Relaxed structures: Cmcm VB(010) on I4/mmm TiAl3(001)

8 cells of VB(010) on 5 of TiAl3(001), with [10-1] along [120]; the film is strained by +2.1% and −0.5% in the plane and −0.1% along its normal. The learned potential PET-MAD placed the film on the substrate, for up to three pairs of terminations. DFT then relaxed up to 6 Å on each side of the interface, with the rest of the substrate held and the rest of the film rigid, and the same atoms of each slab alone.

The interface (45 Al, 48 B, 15 Ti and 48 V atoms), relaxed in r2SCAN+rVV10:
156
Lattice="3.8156 7.6313 0 -7.6313 3.8156 0 0 0 35.84" pbc="T T F"
Al -3.816 1.908 6.508
Al 0 1.908 6.508
Al -5.726 3.818 6.507
Al -1.91 3.818 6.507
Al 1.906 3.818 6.507
Al -3.816 5.724 6.508
Al 0 5.724 6.508
Al -1.91 7.633 6.507
Al 1.906 7.633 6.507
Al -3.816 9.539 6.508
Ti -7.63 3.814 8.547
Ti -3.815 3.814 8.547
Ti 0.001 3.814 8.547
Ti -3.815 7.63 8.547
Ti 0.001 7.63 8.547
Al -1.908 1.907 8.606
Al -5.724 5.723 8.606
Al -1.908 5.723 8.606
Al 1.907 5.723 8.606
Al -1.908 9.539 8.606
Al -3.816 1.907 10.693
Al 0 1.907 10.693
Al -5.724 3.816 10.693
Al -1.909 3.816 10.693
Al 1.907 3.816 10.693
Al -3.816 5.723 10.693
Al 0 5.723 10.693
Al -1.909 7.632 10.693
Al 1.907 7.632 10.693
Al -3.816 9.538 10.693
Ti -1.892 1.889 12.812
Al -3.784 3.809 12.842
Al -0.031 3.822 12.841
Ti -5.723 5.724 12.831
Ti -1.924 5.743 12.81
Ti 1.887 5.711 12.814
Al -0.002 7.633 12.817
Al -3.811 7.662 12.842
Ti -1.889 9.554 12.813
Al -3.821 11.417 12.841
Al -3.706 1.913 14.922
Al -0.098 1.855 14.882
Al -5.673 3.716 14.882
Al 1.854 3.923 14.886
Al -0.117 5.727 14.913
Al -3.709 5.778 14.885
Al 1.906 7.527 14.915
Al -1.91 7.745 14.922
Al -1.906 3.814 15.041
Al -3.818 9.541 15.037
Al -5.718 5.726 16.44
Ti 0.002 7.631 16.764
Ti -0.065 3.154 17.422
Ti -6.976 3.745 17.411
Ti -3.748 4.452 17.406
Ti -4.449 7.704 17.401
Al -2.619 2.028 17.604
Al -1.185 5.59 17.598
Al 2.04 6.446 17.604
Al -2.026 8.814 17.609
V -5.718 5.72 19.108
V -0.957 0.939 19.226
V -4.742 2.837 19.227
V 0.938 4.787 19.226
V -2.847 6.687 19.226
V 0.006 7.628 19.244
V -1.902 3.812 19.275
V -3.809 9.538 19.279
B 0.02 2.861 19.871
B -6.66 3.822 19.87
B -3.824 4.765 19.869
B -4.775 7.62 19.867
B -2.85 1.905 19.966
B -0.954 5.719 19.963
B 1.916 6.675 19.966
B -1.904 8.581 19.968
B 0.496 1.432 20.857
B -3.339 3.34 20.911
B -0.466 4.286 20.91
B 2.381 5.234 20.907
B -4.3 6.194 20.855
B -1.431 7.152 20.921
B 1.442 8.104 20.921
B -2.369 10.023 20.91
V -1.41 2.378 21.586
V 1.44 3.329 21.569
V -5.243 4.297 21.569
V -2.394 5.247 21.585
V 0.48 6.196 21.6
V 3.354 7.154 21.584
V -3.343 8.103 21.584
V -0.469 9.061 21.6
V 0.485 1.429 23.219
V -3.333 3.337 23.228
V -0.469 4.287 23.227
V 2.391 5.239 23.227
V -4.288 6.195 23.219
V -1.425 7.151 23.234
V 1.438 8.104 23.234
V -2.378 10.015 23.227
B -1.424 2.381 23.906
B 1.438 3.335 23.906
B -5.24 4.289 23.906
B -2.378 5.242 23.906
B 0.484 6.196 23.906
B 3.345 7.15 23.906
B -3.332 8.104 23.906
B -0.47 9.058 23.906
B -0.947 0.95 24.912
B -4.763 2.858 24.912
B -1.901 3.812 24.912
B 0.961 4.766 24.912
B -5.717 5.72 24.912
B -2.855 6.673 24.912
B 0.007 7.627 24.912
B -3.809 9.535 24.912
V -2.855 1.904 25.574
V 0.006 2.858 25.574
V -6.671 3.812 25.574
V -3.809 4.766 25.574
V -0.948 5.72 25.574
V 1.914 6.674 25.574
V -4.763 7.628 25.574
V -1.901 8.582 25.574
V -0.948 0.949 27.214
V -4.763 2.857 27.214
V -1.901 3.811 27.214
V 0.96 4.765 27.214
V -5.717 5.719 27.214
V -2.855 6.673 27.214
V 0.006 7.627 27.214
V -3.809 9.535 27.214
B -2.855 1.903 27.889
B 0.006 2.857 27.889
B -6.671 3.811 27.889
B -3.809 4.765 27.889
B -0.948 5.719 27.889
B 1.914 6.673 27.889
B -4.763 7.627 27.889
B -1.902 8.581 27.889
B 0.484 1.423 28.901
B -3.332 3.331 28.901
B -0.47 4.285 28.901
B 2.392 5.239 28.901
B -4.286 6.193 28.901
B -1.424 7.147 28.901
B 1.438 8.101 28.901
B -2.378 10.009 28.901
V -1.424 2.379 29.453
V 1.437 3.333 29.453
V -5.24 4.287 29.453
V -2.378 5.241 29.453
V 0.483 6.195 29.453
V 3.345 7.149 29.453
V -3.332 8.102 29.453
V -0.471 9.056 29.453

The strained slab of Cmcm VB(010) alone (48 B and 48 V atoms), relaxed in r2SCAN+rVV10:
96
Lattice="3.8156 7.6313 0 -7.6313 3.8156 0 0 0 24" pbc="T T F"
V -0.819 0.791 6.89
V -4.635 2.699 6.89
V -1.774 3.655 6.89
V 1.089 4.607 6.89
V -5.59 5.563 6.89
V -2.727 6.515 6.89
V 0.134 7.471 6.89
V -3.682 9.378 6.89
B -2.727 1.746 7.495
B 0.134 2.7 7.495
B -6.543 3.654 7.495
B -3.682 4.608 7.495
B -0.819 5.562 7.495
B 2.042 6.516 7.495
B -4.635 7.47 7.495
B -1.774 8.424 7.495
B 0.611 1.269 8.491
B -3.204 3.177 8.491
B -0.343 4.131 8.491
B 2.519 5.085 8.491
B -4.158 6.039 8.491
B -1.297 6.993 8.491
B 1.565 7.947 8.491
B -2.25 9.855 8.491
V -1.297 2.223 9.17
V 1.565 3.177 9.17
V -5.112 4.131 9.17
V -2.251 5.085 9.17
V 0.611 6.039 9.17
V 3.473 6.993 9.17
V -3.204 7.947 9.17
V -0.343 8.901 9.17
V 0.611 1.269 10.828
V -3.204 3.177 10.828
V -0.343 4.131 10.828
V 2.519 5.085 10.828
V -4.158 6.039 10.828
V -1.296 6.993 10.828
V 1.565 7.947 10.828
V -2.25 9.855 10.828
B -1.296 2.223 11.499
B 1.565 3.177 11.499
B -5.112 4.131 11.499
B -2.25 5.085 11.499
B 0.611 6.039 11.499
B 3.473 6.993 11.499
B -3.204 7.947 11.499
B -0.342 8.901 11.499
B -0.82 0.792 12.505
B -4.635 2.7 12.505
B -1.773 3.654 12.505
B 1.088 4.608 12.505
B -5.589 5.562 12.505
B -2.727 6.516 12.505
B 0.134 7.47 12.505
B -3.681 9.378 12.505
V -2.728 1.747 13.167
V 0.134 2.701 13.167
V -6.543 3.655 13.167
V -3.682 4.609 13.167
V -0.82 5.562 13.167
V 2.042 6.516 13.167
V -4.636 7.47 13.167
V -1.774 8.424 13.167
V -0.82 0.792 14.807
V -4.636 2.7 14.807
V -1.774 3.654 14.807
V 1.088 4.608 14.807
V -5.589 5.562 14.807
V -2.728 6.516 14.807
V 0.134 7.469 14.807
V -3.682 9.377 14.807
B -2.728 1.746 15.482
B 0.134 2.7 15.482
B -6.543 3.654 15.482
B -3.682 4.607 15.482
B -0.82 5.561 15.482
B 2.042 6.515 15.482
B -4.636 7.469 15.482
B -1.774 8.423 15.482
B 0.612 1.266 16.494
B -3.204 3.174 16.494
B -0.342 4.128 16.494
B 2.519 5.082 16.494
B -4.158 6.036 16.494
B -1.296 6.989 16.494
B 1.565 7.943 16.494
B -2.25 9.851 16.494
V -1.297 2.222 17.046
V 1.565 3.175 17.046
V -5.112 4.129 17.046
V -2.251 5.083 17.046
V 0.611 6.037 17.046
V 3.473 6.991 17.046
V -3.205 7.945 17.046
V -0.343 8.899 17.046

The interface (45 Al, 48 B, 15 Ti and 48 V atoms), relaxed in r2SCAN+rVV10:
156
Lattice="3.8156 7.6313 0 -7.6313 3.8156 0 0 0 36" pbc="T T F"
Al -3.816 1.908 6.507
Al 0 1.908 6.507
Al -5.726 3.818 6.506
Al -1.91 3.818 6.506
Al 1.906 3.818 6.506
Al -3.816 5.724 6.507
Al 0 5.724 6.507
Al -1.91 7.633 6.506
Al 1.906 7.633 6.506
Al -3.816 9.539 6.507
Ti -7.63 3.814 8.546
Ti -3.815 3.814 8.546
Ti 0.001 3.814 8.546
Ti -3.815 7.63 8.546
Ti 0.001 7.63 8.546
Al -1.908 1.907 8.605
Al -5.724 5.723 8.605
Al -1.908 5.723 8.605
Al 1.907 5.723 8.605
Al -1.908 9.539 8.605
Al -3.816 1.907 10.692
Al 0 1.907 10.692
Al -5.724 3.816 10.692
Al -1.909 3.816 10.692
Al 1.907 3.816 10.692
Al -3.816 5.723 10.692
Al 0 5.723 10.692
Al -1.909 7.632 10.692
Al 1.907 7.632 10.692
Al -3.816 9.538 10.692
Ti -1.91 1.909 12.82
Al -3.819 3.817 12.82
Al -0.002 3.811 12.817
Ti -5.722 5.726 12.819
Ti -1.908 5.723 12.791
Ti 1.907 5.719 12.819
Al -3.814 7.634 12.817
Al 0.004 7.629 12.82
Ti -1.905 9.536 12.82
Al 0 -0.001 12.858
Al -3.815 1.907 14.917
Al -0.013 1.909 14.947
Al -1.936 3.803 14.906
Al 0.013 5.694 14.905
Al -3.828 5.751 14.905
Al -5.722 7.631 14.918
Al -1.878 7.643 14.906
Al -3.801 9.537 14.947
Al -5.721 3.829 14.95
Al 1.907 7.616 14.95
Al -1.907 5.722 16.863
Ti -0.058 3.684 17.075
Ti -7.63 3.815 17.117
Ti -3.942 3.877 17.081
Ti 0.129 7.568 17.081
Ti -3.754 7.762 17.076
Al -2.029 2.002 17.15
Al 1.813 5.599 17.151
Al -5.625 5.847 17.15
Al -1.784 9.445 17.15
B -3.814 1.908 18.658
B -5.721 7.631 18.651
B -0.925 2.837 18.956
B -4.794 4.747 18.952
B -1.905 5.725 18.98
B 0.983 6.7 18.952
B -2.886 8.611 18.956
B -7.629 3.816 19.194
V -2.786 3.777 19.395
V 0.039 4.84 19.395
V -3.851 6.608 19.396
V -1.025 7.671 19.397
V 0.909 1.917 19.5
V -5.712 2.914 19.497
V 1.9 8.533 19.497
V -4.72 9.531 19.5
V -3.813 1.908 21.068
V -0.94 2.845 21.127
V -4.781 4.762 21.128
V -1.905 5.724 21.126
V 0.97 6.686 21.129
V -5.721 7.632 21.068
V -2.871 8.603 21.127
V -7.629 3.816 21.234
B -1.915 0.958 21.794
B -5.712 2.859 21.794
B -2.864 3.817 21.758
B 0.003 4.767 21.757
B -6.664 5.728 21.795
B 2.853 5.72 21.795
B -3.814 6.682 21.757
B -0.947 7.631 21.758
B -2.392 2.389 22.796
B 0.485 3.343 22.797
B -6.181 4.296 22.834
B -3.338 5.251 22.796
B -0.473 6.198 22.796
B 2.37 7.152 22.834
B -4.296 8.105 22.797
B -1.419 9.06 22.797
V -0.477 1.44 23.487
V -4.283 3.337 23.478
V -1.431 4.295 23.472
V 1.428 5.241 23.477
V -5.239 6.207 23.477
V -2.38 7.153 23.472
V 0.472 8.111 23.478
V -3.334 10.008 23.487
V -2.383 2.386 25.11
V 0.479 3.339 25.11
V -6.198 4.293 25.11
V -3.337 5.247 25.11
V -0.475 6.201 25.11
V 2.387 7.155 25.11
V -4.29 8.109 25.11
V -1.429 9.063 25.11
B -0.475 1.431 25.779
B -4.29 3.339 25.779
B -1.429 4.293 25.779
B 1.433 5.247 25.779
B -5.244 6.201 25.779
B -2.383 7.155 25.779
B 0.479 8.109 25.779
B -3.336 10.016 25.779
B -3.813 1.907 26.812
B -0.951 2.861 26.812
B -7.629 3.815 26.812
B -4.767 4.769 26.812
B -1.905 5.723 26.812
B 0.957 6.677 26.812
B -5.721 7.631 26.812
B -2.859 8.585 26.812
V -1.906 0.953 27.427
V -5.721 2.861 27.427
V -2.86 3.815 27.427
V 0.002 4.768 27.427
V -6.675 5.722 27.427
V -3.814 6.676 27.427
V -0.952 7.63 27.427
V -4.767 9.538 27.427
V -3.813 1.908 29.189
V -0.951 2.862 29.189
V -7.629 3.816 29.189
V -4.767 4.769 29.189
V -1.905 5.723 29.189
V 0.956 6.677 29.189
V -5.721 7.631 29.189
V -2.859 8.585 29.189
B -1.905 0.952 29.53
B -5.72 2.859 29.53
B -2.858 3.813 29.53
B 0.003 4.767 29.53
B -6.674 5.721 29.53
B -3.812 6.675 29.53
B -0.951 7.629 29.53
B -4.766 9.537 29.53

The strained slab of Cmcm VB(010) alone (48 B and 48 V atoms), relaxed in r2SCAN+rVV10:
96
Lattice="3.8156 7.6313 0 -7.6313 3.8156 0 0 0 24" pbc="T T F"
B 0.002 0.004 6.676
B -3.814 1.912 6.676
B -0.952 2.866 6.676
B 1.909 3.82 6.676
B -4.768 4.774 6.676
B -1.906 5.728 6.676
B 0.955 6.681 6.676
B -2.86 8.589 6.676
V -1.907 0.959 7.115
V 0.955 1.913 7.115
V -5.722 2.866 7.115
V -2.861 3.82 7.115
V 0.001 4.774 7.115
V 2.863 5.728 7.115
V -3.814 6.682 7.115
V -0.953 7.636 7.115
V 0.001 0.004 8.86
V -3.815 1.912 8.86
V -0.953 2.866 8.86
V 1.909 3.82 8.86
V -4.769 4.774 8.86
V -1.907 5.728 8.86
V 0.955 6.682 8.86
V -2.861 8.589 8.86
B -1.907 0.958 9.472
B 0.955 1.912 9.472
B -5.723 2.866 9.472
B -2.861 3.82 9.472
B 0.001 4.774 9.472
B 2.863 5.728 9.472
B -3.815 6.682 9.472
B -0.953 7.636 9.472
B -2.384 2.389 10.517
B 0.478 3.343 10.517
B -6.2 4.297 10.517
B -3.338 5.251 10.517
B -0.476 6.205 10.517
B 2.386 7.159 10.517
B -4.292 8.113 10.517
B -1.43 9.067 10.517
V -0.476 1.435 11.183
V -4.292 3.343 11.183
V -1.43 4.297 11.183
V 1.432 5.251 11.183
V -5.246 6.205 11.183
V -2.384 7.159 11.183
V 0.478 8.113 11.183
V -3.338 10.021 11.183
V -2.384 2.389 12.818
V 0.478 3.343 12.818
V -6.2 4.297 12.818
V -3.338 5.251 12.818
V -0.476 6.205 12.818
V 2.386 7.159 12.818
V -4.292 8.113 12.818
V -1.43 9.067 12.818
B -0.476 1.435 13.487
B -4.292 3.343 13.487
B -1.43 4.297 13.487
B 1.432 5.251 13.487
B -5.245 6.205 13.487
B -2.384 7.159 13.487
B 0.478 8.113 13.487
B -3.338 10.02 13.487
B 0.001 0.003 14.52
B -3.814 1.911 14.52
B -0.953 2.865 14.52
B 1.909 3.819 14.52
B -4.768 4.773 14.52
B -1.906 5.727 14.52
B 0.955 6.681 14.52
B -2.86 8.588 14.52
V -1.907 0.957 15.136
V 0.955 1.911 15.136
V -5.723 2.865 15.136
V -2.861 3.818 15.136
V 0.001 4.772 15.136
V 2.862 5.726 15.136
V -3.815 6.68 15.136
V -0.953 7.634 15.136
V 0.001 0.004 16.897
V -3.814 1.912 16.897
V -0.953 2.866 16.897
V 1.909 3.819 16.897
V -4.768 4.773 16.897
V -1.907 5.727 16.897
V 0.955 6.681 16.897
V -2.861 8.589 16.897
B -1.906 0.956 17.238
B -5.721 2.863 17.238
B -2.86 3.817 17.238
B 0.002 4.771 17.238
B -6.675 5.725 17.238
B -3.814 6.679 17.238
B -0.952 7.633 17.238
B -4.768 9.541 17.238

The interface (45 Al, 48 B, 15 Ti and 48 V atoms), relaxed in r2SCAN+rVV10:
156
Lattice="3.8156 7.6313 0 -7.6313 3.8156 0 0 0 38.4" pbc="T T F"
Al -3.818 3.811 7.69
Al -0.002 3.811 7.69
Al -3.818 7.626 7.69
Al -0.002 7.627 7.69
Al 3.814 7.626 7.69
Ti -1.91 1.902 7.795
Ti -5.726 5.718 7.795
Ti -1.91 5.718 7.795
Ti 1.906 5.718 7.795
Ti -1.91 9.534 7.795
Al -3.817 1.909 9.84
Al -0.001 1.909 9.84
Al -5.727 3.814 9.839
Al -1.912 3.814 9.839
Al 1.904 3.814 9.839
Al -3.817 5.724 9.84
Al -0.001 5.724 9.84
Al -1.912 7.63 9.839
Al 1.904 7.63 9.839
Al -3.817 9.54 9.84
Ti 0 0 12.042
Al -1.909 1.908 11.978
Ti -3.816 3.816 12.042
Ti 0 3.816 12.042
Al -5.725 5.723 11.978
Al -1.909 5.723 11.978
Al 1.906 5.723 11.978
Ti -3.816 7.631 12.042
Ti 0 7.631 12.042
Al -1.909 9.539 11.978
Al -1.902 3.807 14.141
Al -3.823 5.713 14.142
Al 0.006 5.726 14.143
Al -1.916 7.634 14.142
Al 0.003 1.904 14.153
Al -5.726 3.809 14.153
Al 1.906 3.812 14.155
Al 1.908 7.633 14.153
Al -3.82 9.536 14.153
Al -0.001 9.535 14.156
Ti -1.907 5.718 16.165
Al -3.816 11.442 16.222
Ti -1.939 1.903 16.31
Al -3.82 3.819 16.257
Al -0.012 3.804 16.262
Ti -5.723 5.744 16.326
Ti 1.905 5.687 16.326
Al -3.808 7.628 16.255
Al 0.003 7.615 16.261
Ti -1.88 9.531 16.319
Al -0.184 1.903 18.321
Al -1.844 3.892 18.281
Al -5.713 3.974 18.34
Al -3.72 5.645 18.282
Al -0.089 5.786 18.306
Al -1.98 7.546 18.288
Al 1.901 7.46 18.319
Al -3.654 9.533 18.312
Al -5.728 7.602 18.71
Al 0.004 9.517 18.702
V -1.884 0.971 20.523
V -2.938 3.822 20.538
V -0.056 4.65 20.539
V -6.638 5.633 20.512
V 2.793 5.727 20.504
V -3.79 6.707 20.545
V -0.901 7.538 20.545
V -1.961 10.385 20.507
B -0.97 2.818 21.244
B -4.783 4.727 21.228
B -1.921 5.68 21.2
B 0.941 6.631 21.231
B -5.737 7.586 21.169
B -2.874 8.538 21.243
B -0.013 9.495 21.168
B -3.829 11.402 21.225
B -0.472 1.389 22.182
B -4.324 3.286 22.164
B -1.466 4.248 22.19
B 1.41 5.195 22.161
B -5.253 6.161 22.163
B -2.376 7.109 22.192
B 0.481 8.071 22.17
B -3.369 9.967 22.177
V -2.397 2.342 22.864
V 0.463 3.289 22.863
V -6.213 4.24 22.866
V -3.358 5.21 22.872
V -0.485 6.146 22.873
V 2.371 7.115 22.866
V -4.306 8.067 22.862
V -1.446 9.014 22.862
V -0.491 1.385 24.52
V -4.305 3.294 24.517
V -1.445 4.246 24.521
V 1.417 5.2 24.519
V -5.259 6.156 24.519
V -2.398 7.11 24.521
V 0.462 8.062 24.518
V -3.352 9.971 24.52
B -2.398 2.339 25.191
B 0.464 3.293 25.191
B -6.214 4.247 25.191
B -3.352 5.201 25.191
B -0.49 6.155 25.191
B 2.372 7.109 25.191
B -4.306 8.062 25.191
B -1.444 9.016 25.191
B -2.875 3.77 26.197
B -0.013 4.724 26.197
B -6.691 5.678 26.197
B -3.829 6.632 26.197
B -0.967 7.585 26.197
B 1.894 8.539 26.197
B -4.783 9.493 26.197
B -1.921 10.447 26.197
V -0.968 2.816 26.859
V -4.783 4.724 26.859
V -1.922 5.678 26.859
V 0.94 6.632 26.859
V -5.737 7.586 26.859
V -2.875 8.54 26.859
V -0.014 9.494 26.859
V -3.829 11.401 26.859
V -2.875 3.769 28.499
V -0.014 4.723 28.499
V -6.691 5.677 28.499
V -3.829 6.631 28.499
V -0.968 7.585 28.499
V 1.894 8.539 28.499
V -4.783 9.493 28.499
V -1.922 10.447 28.499
B -0.968 2.815 29.174
B -4.783 4.723 29.174
B -1.922 5.677 29.174
B 0.94 6.631 29.174
B -5.737 7.585 29.174
B -2.875 8.539 29.174
B -0.014 9.493 29.174
B -3.829 11.4 29.174
B -0.49 1.382 30.187
B -4.306 3.289 30.187
B -1.444 4.243 30.187
B 1.418 5.197 30.187
B -5.26 6.151 30.187
B -2.398 7.105 30.187
B 0.464 8.059 30.187
B -3.352 9.967 30.187
V -2.398 2.337 30.738
V 0.463 3.291 30.738
V -6.214 4.245 30.738
V -3.352 5.199 30.738
V -0.491 6.153 30.738
V 2.371 7.107 30.738
V -4.306 8.061 30.738
V -1.444 9.015 30.738
